Relaxed surfaces of Y3Ni8Ge8 (I4/mmm)

Miller indices refer to the conventional cell with roughly a = 4.1 Å, c = 34.9 Å. A slab's termination, or an adsorbate's site, needn't be the most stable one. Unless it was free, the lattice is the bulk crystal's, which may come from another functional.

A (001) slab (16 Ge, 16 Ni and 6 Y atoms), relaxed in r2SCAN:
38
Lattice="4.0654 0 0 0 8.1307 0 0 0 32.4784" pbc="T T F"
Ge 0.419 0.32 8.065
Ge 3.637 4.386 8.065
Ni 3.707 2.277 9.018
Ni 1.601 3.971 9.046
Ni 0.348 6.343 9.018
Ni 2.455 8.036 9.046
Ge 1.727 1.898 10.041
Ge 2.328 5.963 10.041
Y 0.005 4.007 11.483
Y 4.051 8.072 11.483
Ge 1.981 1.967 12.63
Ge 2.075 6.033 12.63
Ni 4.006 1.952 13.807
Ni 2.029 4.001 13.798
Ni 0.049 6.018 13.807
Ni 2.026 8.067 13.798
Ge 4.062 3.986 14.972
Ge 4.059 8.051 14.972
Y 2.017 1.955 16.229
Y 2.038 6.021 16.229
Ge 4.062 3.986 17.486
Ge 4.059 8.051 17.486
Ni 4.006 1.952 18.652
Ni 2.029 4.001 18.661
Ni 0.049 6.018 18.652
Ni 2.026 8.067 18.661
Ge 1.981 1.967 19.829
Ge 2.075 6.033 19.829
Y 0.005 4.007 20.976
Y 4.051 8.072 20.976
Ge 1.727 1.898 22.418
Ge 2.328 5.963 22.418
Ni 3.707 2.277 23.44
Ni 1.601 3.971 23.413
Ni 0.348 6.343 23.44
Ni 2.455 8.036 23.413
Ge 0.419 0.32 24.393
Ge 3.637 4.386 24.393
